Relaxed structures from a DFT study of Al(CH3CH(CH2)CH3)3Br adsorbed on Al/Sc-terminated Al3Sc(111)

They can include metastable forms and reference structures, such as a clean host or a free molecule. Learned potentials proposed many of the starting structures, and made any amorphous part.

A slab (Al85BrC12H27Sc28), relaxed in rev-vdW-DF2 with the first 56 atoms held:
153
Lattice="15.3199 0 0 -7.66 13.2674 0 0 0 27.5" pbc="T T F"
Sc 0 0 6
Al 7.66 0 6
Al 2.736 0.948 6
Al 10.396 0.948 6
Sc 5.471 1.895 6
Al 13.131 1.895 6
Al 0.547 2.843 6
Al 8.207 2.843 6
Al 3.283 3.791 6
Sc 10.943 3.791 6
Al -1.641 4.738 6
Al 6.019 4.738 6
Sc 1.094 5.686 6
Al 8.754 5.686 6
Al -3.83 6.634 6
Al 3.83 6.634 6
Al -1.094 7.581 6
Sc 6.566 7.581 6
Al 1.641 8.529 6
Al 9.301 8.529 6
Sc -3.283 9.477 6
Al 4.377 9.477 6
Al -0.547 10.424 6
Al 7.113 10.424 6
Al -5.471 11.372 6
Sc 2.189 11.372 6
Al -2.736 12.32 6
Al 4.924 12.32 6
Al 6.019 0.316 8.364
Al 13.678 0.316 8.364
Al 1.094 1.264 8.364
Sc 8.754 1.264 8.364
Al 3.83 2.211 8.364
Al 11.49 2.211 8.364
Sc -1.094 3.159 8.364
Al 6.566 3.159 8.364
Al 1.641 4.107 8.364
Al 9.301 4.107 8.364
Sc 4.377 5.054 8.364
Al 12.037 5.054 8.364
Al -0.547 6.002 8.364
Al 7.113 6.002 8.364
Al 2.189 6.95 8.364
Sc 9.848 6.95 8.364
Al -2.736 7.897 8.364
Al 4.924 7.897 8.364
Sc 0 8.845 8.364
Al 7.66 8.845 8.364
Al -4.924 9.793 8.364
Al 2.736 9.793 8.364
Al -2.189 10.74 8.364
Sc 5.471 10.74 8.364
Al 0.547 11.688 8.364
Al 8.207 11.688 8.364
Sc -4.377 12.636 8.364
Al 3.283 12.636 8.364
Sc 12.04 0.633 10.722
Sc 2.188 2.53 10.72
Sc 7.66 4.423 10.739
Sc -2.187 6.322 10.728
Sc 3.284 8.217 10.724
Sc 8.756 10.115 10.717
Sc -1.092 12.003 10.717
Al 4.365 0.622 10.793
Al -0.555 1.611 10.772
Al 7.131 1.573 10.777
Al 9.848 2.52 10.798
Al 4.915 3.494 10.79
Al 12.6 3.475 10.803
Al -0.018 4.401 10.774
Al 2.778 5.366 10.784
Al 10.397 5.382 10.797
Al 5.451 6.302 10.786
Al 0.541 7.297 10.776
Al 8.235 7.27 10.772
Al -4.4 8.195 10.776
Al -1.604 9.158 10.778
Al 6.013 9.184 10.78
Al 1.077 10.086 10.778
Al 3.868 11.05 10.78
Al -3.837 11.088 10.772
Al 6.548 11.982 10.778
Al -5.978 12.951 10.781
Al 1.632 12.985 10.776
Sc 0.01 0.001 13.066
Sc 1.104 5.694 13.067
Sc 6.568 7.601 13.118
Sc -3.274 9.489 13.064
Sc 2.193 11.365 13.067
Al 7.694 -0.001 13.206
Al 2.738 0.926 13.25
Al 10.359 0.914 13.197
Sc 5.47 1.891 13.164
Al 13.201 1.9 13.192
Al 8.212 2.778 13.167
Al 3.285 3.821 13.245
Al -1.572 4.717 13.184
Al 5.974 4.767 13.205
Al 8.769 5.762 13.169
Al -3.855 6.702 13.188
Al 9.325 8.531 13.225
Al 7.093 10.452 13.23
Al -2.767 12.31 13.213
Al 0.544 2.849 13.265
Sc 10.951 3.801 13.289
Al 3.83 6.624 13.254
Al -1.075 7.604 13.273
Al 1.625 8.537 13.262
Al 4.392 9.506 13.252
Al -0.536 10.408 13.263
Al -5.459 11.393 13.265
Al 4.932 12.307 13.273
H 5.912 0.994 15.446
H 6.212 7.34 15.458
H 5.117 2.634 15.601
H 7.398 3.433 15.581
H 8.224 5.832 15.651
Br 11.084 3.884 15.907
H 8.431 2.061 16.022
H 7.488 8.514 15.996
C 5.493 1.747 16.152
C 6.678 7.852 16.335
C 7.774 2.844 16.451
H 4.623 1.275 16.636
H 5.745 5.229 16.729
C 8.424 6.045 16.731
H 9.288 6.736 16.723
H 5.878 8.472 16.773
C 6.587 2.163 17.149
H 7.489 0.19 17.283
C 7.188 6.765 17.292
Al 8.906 4.214 17.388
C 6.043 5.803 17.624
H 6.109 2.873 17.85
C 7.052 0.948 17.955
H 5.152 6.34 17.987
H 7.482 7.274 18.229
H 6.337 5.084 18.406
H 6.218 0.479 18.5
H 11.404 5.766 18.473
H 7.824 1.23 18.686
H 10.149 2.831 19.107
C 9.542 3.751 19.217
H 12.247 4.356 19.153
C 11.61 5.218 19.408
H 9.195 6.553 19.5
H 8.637 3.426 19.77
C 10.307 4.773 20.076
H -3.132 5.886 20.066
C 9.44 5.987 20.413
H 8.493 5.686 20.888
H 10.579 4.289 21.035
H 9.959 6.672 21.1

A slab (Al85BrC12H27Sc28), relaxed in rev-vdW-DF2 with the first 56 atoms held:
153
Lattice="15.3199 0 0 -7.66 13.2674 0 0 0 27.5" pbc="T T F"
Sc 0 0 6
Al 7.66 0 6
Al 2.736 0.948 6
Al 10.396 0.948 6
Sc 5.471 1.895 6
Al 13.131 1.895 6
Al 0.547 2.843 6
Al 8.207 2.843 6
Al 3.283 3.791 6
Sc 10.943 3.791 6
Al -1.641 4.738 6
Al 6.019 4.738 6
Sc 1.094 5.686 6
Al 8.754 5.686 6
Al -3.83 6.634 6
Al 3.83 6.634 6
Al -1.094 7.581 6
Sc 6.566 7.581 6
Al 1.641 8.529 6
Al 9.301 8.529 6
Sc -3.283 9.477 6
Al 4.377 9.477 6
Al -0.547 10.424 6
Al 7.113 10.424 6
Al -5.471 11.372 6
Sc 2.189 11.372 6
Al -2.736 12.32 6
Al 4.924 12.32 6
Al 6.019 0.316 8.364
Al 13.678 0.316 8.364
Al 1.094 1.264 8.364
Sc 8.754 1.264 8.364
Al 3.83 2.211 8.364
Al 11.49 2.211 8.364
Sc -1.094 3.159 8.364
Al 6.566 3.159 8.364
Al 1.641 4.107 8.364
Al 9.301 4.107 8.364
Sc 4.377 5.054 8.364
Al 12.037 5.054 8.364
Al -0.547 6.002 8.364
Al 7.113 6.002 8.364
Al 2.189 6.95 8.364
Sc 9.848 6.95 8.364
Al -2.736 7.897 8.364
Al 4.924 7.897 8.364
Sc 0 8.845 8.364
Al 7.66 8.845 8.364
Al -4.924 9.793 8.364
Al 2.736 9.793 8.364
Al -2.189 10.74 8.364
Sc 5.471 10.74 8.364
Al 0.547 11.688 8.364
Al 8.207 11.688 8.364
Sc -4.377 12.636 8.364
Al 3.283 12.636 8.364
Sc 12.044 0.637 10.732
Sc 2.196 2.51 10.714
Al 12.582 3.456 10.743
Sc 7.646 4.423 10.721
Al 0.589 7.264 10.728
Sc 3.293 8.223 10.719
Sc 8.747 10.102 10.712
Sc -1.08 12.027 10.696
Al 4.359 0.599 10.783
Al -0.554 1.606 10.783
Al 7.145 1.584 10.779
Al 9.822 2.506 10.785
Al 4.907 3.503 10.779
Al -0.001 4.392 10.802
Al 2.754 5.364 10.81
Al 10.377 5.372 10.753
Sc -2.172 6.321 10.769
Al 5.44 6.292 10.786
Al 8.25 7.253 10.792
Al -4.388 8.212 10.812
Al -1.651 9.206 10.759
Al 6.009 9.188 10.775
Al 1.069 10.082 10.793
Al -3.823 11.053 10.829
Al 3.867 11.059 10.78
Al 6.545 11.981 10.777
Al -5.977 12.93 10.777
Al 1.643 12.989 10.777
Al -0.947 7.726 12.939
Sc 5.465 1.897 13.069
Sc 10.918 3.775 13.118
Al 11.364 6.561 13.079
Sc 6.543 7.58 13.069
Sc 2.209 11.395 13.07
Sc 7.666 13.249 13.066
Al 0.548 2.799 13.203
Al -1.709 4.649 13.154
Sc 1.058 5.702 13.182
Al 9.266 8.489 13.222
Al -0.492 10.483 13.198
Al -5.475 11.397 13.195
Al -2.722 12.34 13.221
Al 7.68 0.034 13.26
Al 2.749 0.907 13.255
Al 10.375 0.952 13.267
Al 13.155 1.905 13.264
Al 8.192 2.827 13.262
Al 3.279 3.804 13.264
Al 5.978 4.742 13.264
Al 8.719 5.694 13.266
Al 3.823 6.621 13.259
Al 1.663 8.573 13.261
Al 4.391 9.506 13.271
Al 7.098 10.419 13.268
Al 4.937 12.308 13.271
Sc -3.255 9.439 13.351
H -3.254 7.835 15.091
H -1.765 8.895 15.218
H -3.956 10.31 15.255
Br -0.566 5.552 15.519
H 10.357 3.875 15.613
H 12.134 4.234 15.711
C -2.689 8.554 15.742
H 10.703 6.262 16.114
H 0.471 8.488 16.146
C -3.561 9.734 16.162
C 11.191 4.191 16.28
H 9.928 8.544 16.329
H -1.874 11.102 16.396
H 2.815 7.959 16.626
C 10.856 5.533 16.938
C -4.827 9.296 16.903
H 1.927 10.326 16.885
C -2.771 10.781 16.948
H 11.3 3.391 17.031
H 8.711 5.096 17.008
H 1.801 6.565 17.074
Al -1.934 7.236 17.108
H -5.491 10.155 17.082
H -3.388 11.671 17.142
C 0.778 8.496 17.215
C 2.026 7.615 17.316
H 0.259 10.612 17.44
C 1.13 9.948 17.549
C 9.521 5.425 17.682
C -3.315 6.018 17.856
H -4.566 8.856 17.879
H -2.447 10.369 17.917
H 9.228 6.394 18.114
C -0.375 7.948 18.103
H 2.431 7.645 18.341
H -2.843 5.15 18.353
H 9.597 4.697 18.506
H 1.489 10.03 18.588
H -3.75 6.609 18.688
H 0.014 7.181 18.796
H -0.759 8.754 18.758

A slab (Al85BrC12H27Sc28), relaxed in rev-vdW-DF2 with the first 56 atoms held:
153
Lattice="15.3199 0 0 -7.66 13.2674 0 0 0 27.5" pbc="T T F"
Sc 0 0 6
Al 7.66 0 6
Al 2.736 0.948 6
Al 10.396 0.948 6
Sc 5.471 1.895 6
Al 13.131 1.895 6
Al 0.547 2.843 6
Al 8.207 2.843 6
Al 3.283 3.791 6
Sc 10.943 3.791 6
Al -1.641 4.738 6
Al 6.019 4.738 6
Sc 1.094 5.686 6
Al 8.754 5.686 6
Al -3.83 6.634 6
Al 3.83 6.634 6
Al -1.094 7.581 6
Sc 6.566 7.581 6
Al 1.641 8.529 6
Al 9.301 8.529 6
Sc -3.283 9.477 6
Al 4.377 9.477 6
Al -0.547 10.424 6
Al 7.113 10.424 6
Al -5.471 11.372 6
Sc 2.189 11.372 6
Al -2.736 12.32 6
Al 4.924 12.32 6
Al 6.019 0.316 8.364
Al 13.678 0.316 8.364
Al 1.094 1.264 8.364
Sc 8.754 1.264 8.364
Al 3.83 2.211 8.364
Al 11.49 2.211 8.364
Sc -1.094 3.159 8.364
Al 6.566 3.159 8.364
Al 1.641 4.107 8.364
Al 9.301 4.107 8.364
Sc 4.377 5.054 8.364
Al 12.037 5.054 8.364
Al -0.547 6.002 8.364
Al 7.113 6.002 8.364
Al 2.189 6.95 8.364
Sc 9.848 6.95 8.364
Al -2.736 7.897 8.364
Al 4.924 7.897 8.364
Sc 0 8.845 8.364
Al 7.66 8.845 8.364
Al -4.924 9.793 8.364
Al 2.736 9.793 8.364
Al -2.189 10.74 8.364
Sc 5.471 10.74 8.364
Al 0.547 11.688 8.364
Al 8.207 11.688 8.364
Sc -4.377 12.636 8.364
Al 3.283 12.636 8.364
Sc 12.047 0.638 10.723
Sc 2.197 2.522 10.721
Sc 7.644 4.419 10.696
Al 0.561 7.286 10.746
Sc 3.282 8.218 10.728
Sc 8.745 10.117 10.709
Sc -1.082 12.015 10.719
Al 4.362 0.605 10.784
Al -0.548 1.616 10.777
Al 7.16 1.577 10.785
Al 9.845 2.529 10.827
Al 4.914 3.498 10.776
Al 12.6 3.476 10.816
Al -0.01 4.394 10.77
Al 10.376 5.336 10.755
Al 2.781 5.362 10.771
Sc -2.189 6.333 10.764
Al 5.449 6.304 10.783
Al 8.235 7.262 10.778
Al -4.394 8.24 10.751
Al -1.615 9.178 10.798
Al 6.004 9.185 10.783
Al 1.074 10.087 10.788
Al -3.828 11.071 10.811
Al 3.867 11.053 10.782
Al 6.545 11.982 10.78
Al -5.971 12.943 10.784
Al 1.642 12.988 10.771
Al 11.341 6.659 12.964
Sc 5.477 1.889 13.069
Sc 1.136 5.682 13.056
Al 8.702 5.717 13.136
Sc 6.548 7.59 13.115
Sc 2.201 11.385 13.069
Sc -7.642 13.262 13.067
Al 10.355 0.928 13.183
Al 13.213 1.909 13.2
Al 8.191 2.834 13.24
Al -1.531 4.705 13.168
Al 5.994 4.732 13.246
Al -0.954 7.578 13.17
Al 9.271 8.519 13.181
Sc -3.274 9.435 13.214
Al -0.51 10.429 13.228
Al 7.089 10.443 13.248
Al 7.682 0.023 13.259
Al 2.757 0.919 13.258
Al 0.57 2.837 13.272
Al 3.309 3.8 13.27
Al 3.841 6.613 13.252
Al 1.65 8.543 13.284
Al 4.388 9.508 13.272
Al -5.461 11.383 13.258
Al -2.743 12.316 13.255
Al 4.936 12.322 13.274
Sc 10.966 3.823 13.358
H 11.006 2.629 15.249
H 12.075 4.992 15.227
H 10.249 5.061 15.185
H 7.181 7.979 15.42
Br -2.773 8.085 15.591
C 11.141 4.763 15.797
H 9.466 7.978 16
H 8.185 5.75 16.058
H 5.973 6.825 16.136
C 11.078 3.29 16.182
H 13.251 3.071 16.302
C 6.882 7.418 16.335
H 8.909 3.305 16.477
C 8.053 6.553 16.816
C 12.35 2.809 16.88
C 9.358 7.36 16.916
H 12.334 1.716 17.011
C 9.821 2.946 16.982
H 9.727 1.858 17.119
H -1.092 6.187 17.126
Al 11.069 6.35 17.097
H 6.629 8.197 17.073
H 9.272 8.089 17.745
H 12.437 3.273 17.874
H 9.868 3.411 17.98
H 6.789 5.265 18.06
C 7.695 5.884 18.146
H -1.017 4.745 18.167
C -0.911 5.84 18.158
H -1.867 8.489 18.224
H 0.135 6.078 18.407
H 8.51 5.239 18.509
C -3.35 6.156 18.86
H 7.512 6.649 18.919
H 11.806 5.087 19.111
C -1.875 6.506 19.145
C -1.656 8.02 19.197
H -0.615 8.259 19.463
H 11.331 6.712 19.574
H -2.313 8.489 19.945
H -1.625 6.114 20.151

A slab (Al85BrC12H27Sc28), relaxed in rev-vdW-DF2 with the first 56 atoms held:
153
Lattice="15.3199 0 0 -7.66 13.2674 0 0 0 27.5" pbc="T T F"
Sc 0 0 6
Al 7.66 0 6
Al 2.736 0.948 6
Al 10.396 0.948 6
Sc 5.471 1.895 6
Al 13.131 1.895 6
Al 0.547 2.843 6
Al 8.207 2.843 6
Al 3.283 3.791 6
Sc 10.943 3.791 6
Al -1.641 4.738 6
Al 6.019 4.738 6
Sc 1.094 5.686 6
Al 8.754 5.686 6
Al -3.83 6.634 6
Al 3.83 6.634 6
Al -1.094 7.581 6
Sc 6.566 7.581 6
Al 1.641 8.529 6
Al 9.301 8.529 6
Sc -3.283 9.477 6
Al 4.377 9.477 6
Al -0.547 10.424 6
Al 7.113 10.424 6
Al -5.471 11.372 6
Sc 2.189 11.372 6
Al -2.736 12.32 6
Al 4.924 12.32 6
Al 6.019 0.316 8.364
Al 13.678 0.316 8.364
Al 1.094 1.264 8.364
Sc 8.754 1.264 8.364
Al 3.83 2.211 8.364
Al 11.49 2.211 8.364
Sc -1.094 3.159 8.364
Al 6.566 3.159 8.364
Al 1.641 4.107 8.364
Al 9.301 4.107 8.364
Sc 4.377 5.054 8.364
Al 12.037 5.054 8.364
Al -0.547 6.002 8.364
Al 7.113 6.002 8.364
Al 2.189 6.95 8.364
Sc 9.848 6.95 8.364
Al -2.736 7.897 8.364
Al 4.924 7.897 8.364
Sc 0 8.845 8.364
Al 7.66 8.845 8.364
Al -4.924 9.793 8.364
Al 2.736 9.793 8.364
Al -2.189 10.74 8.364
Sc 5.471 10.74 8.364
Al 0.547 11.688 8.364
Al 8.207 11.688 8.364
Sc -4.377 12.636 8.364
Al 3.283 12.636 8.364
Sc 12.032 0.637 10.724
Sc 7.668 4.433 10.72
Al 2.762 5.384 10.75
Sc -2.183 6.312 10.722
Sc 3.284 8.221 10.719
Sc 8.754 10.108 10.722
Sc -1.08 11.997 10.693
Al -6.031 12.933 10.742
Al 4.379 0.607 10.798
Al -0.551 1.594 10.787
Al 7.128 1.581 10.814
Sc 2.21 2.52 10.766
Al 9.819 2.505 10.784
Al 4.94 3.493 10.785
Al 12.625 3.469 10.784
Al -0.018 4.395 10.776
Al 10.393 5.401 10.778
Al 5.448 6.295 10.789
Al 0.538 7.298 10.77
Al 8.245 7.264 10.781
Al -4.387 8.191 10.79
Al -1.613 9.148 10.784
Al 6.006 9.193 10.779
Al 1.079 10.086 10.777
Al -3.83 11.065 10.771
Al 3.863 11.055 10.781
Al 6.543 11.989 10.792
Al 1.63 12.989 10.779
Al 2.698 0.844 13.127
Sc 10.934 3.795 13.069
Al 3.289 3.94 13.133
Sc 1.092 5.712 13.058
Sc 6.57 7.59 13.071
Sc -3.274 9.46 13.134
Sc 2.185 11.381 13.067
Al -2.724 12.274 13.121
Sc 15.314 0.004 13.188
Sc 5.433 1.893 13.201
Al 13.123 1.939 13.226
Al 0.526 2.895 13.188
Al -1.071 7.598 13.247
Al 9.3 8.507 13.247
Al -0.522 10.404 13.218
Al 7.076 10.414 13.226
Al -5.436 11.387 13.167
Al 4.909 12.299 13.239
Al 7.668 0.014 13.253
Al 10.366 0.96 13.262
Al 8.204 2.83 13.257
Al -1.64 4.722 13.272
Al 6.012 4.761 13.251
Al 8.766 5.708 13.262
Al 11.476 6.628 13.262
Al 3.839 6.654 13.269
Al 1.626 8.547 13.264
Al 4.384 9.504 13.267
H 0.31 1.05 15.259
H 8.047 12.479 15.317
Br 3.795 1.674 15.477
H -3.973 9.533 15.487
H -3.257 11.922 15.674
H -2.193 9.69 15.841
C 0.261 0.148 15.919
H 5.771 13.125 15.909
C -3.212 9.865 16.232
H -5.565 11.002 16.37
H 13.837 2.245 16.464
C 14.222 0.105 16.648
C -3.442 11.335 16.598
C -4.894 11.582 17.038
Al 1.936 0.129 17.063
H -3.355 9.199 17.099
C 13.862 1.466 17.244
H 6.801 11.286 17.254
H -1.388 11.634 17.266
C -2.415 11.799 17.63
H 12.869 1.435 17.719
C 6.55 12.262 17.701
H -2.526 12.871 17.85
H -0.728 1.779 18.006
H 1.86 2.473 17.98
H -5.042 11.134 18.043
H 5.562 12.173 18.176
C 2.059 1.506 18.484
H 7.282 12.466 18.504
H -2.532 11.246 18.576
H 4.22 1.558 18.653
H 1.201 1.367 19.172
C 3.342 1.612 19.327
H 3.403 3.796 19.36
H -4.28 12.744 19.82
C 3.424 2.952 20.066
C 3.437 0.453 20.322
H 4.346 3.029 20.664
H 2.566 3.065 20.75
H 4.377 0.485 20.892
H 2.604 0.507 21.044
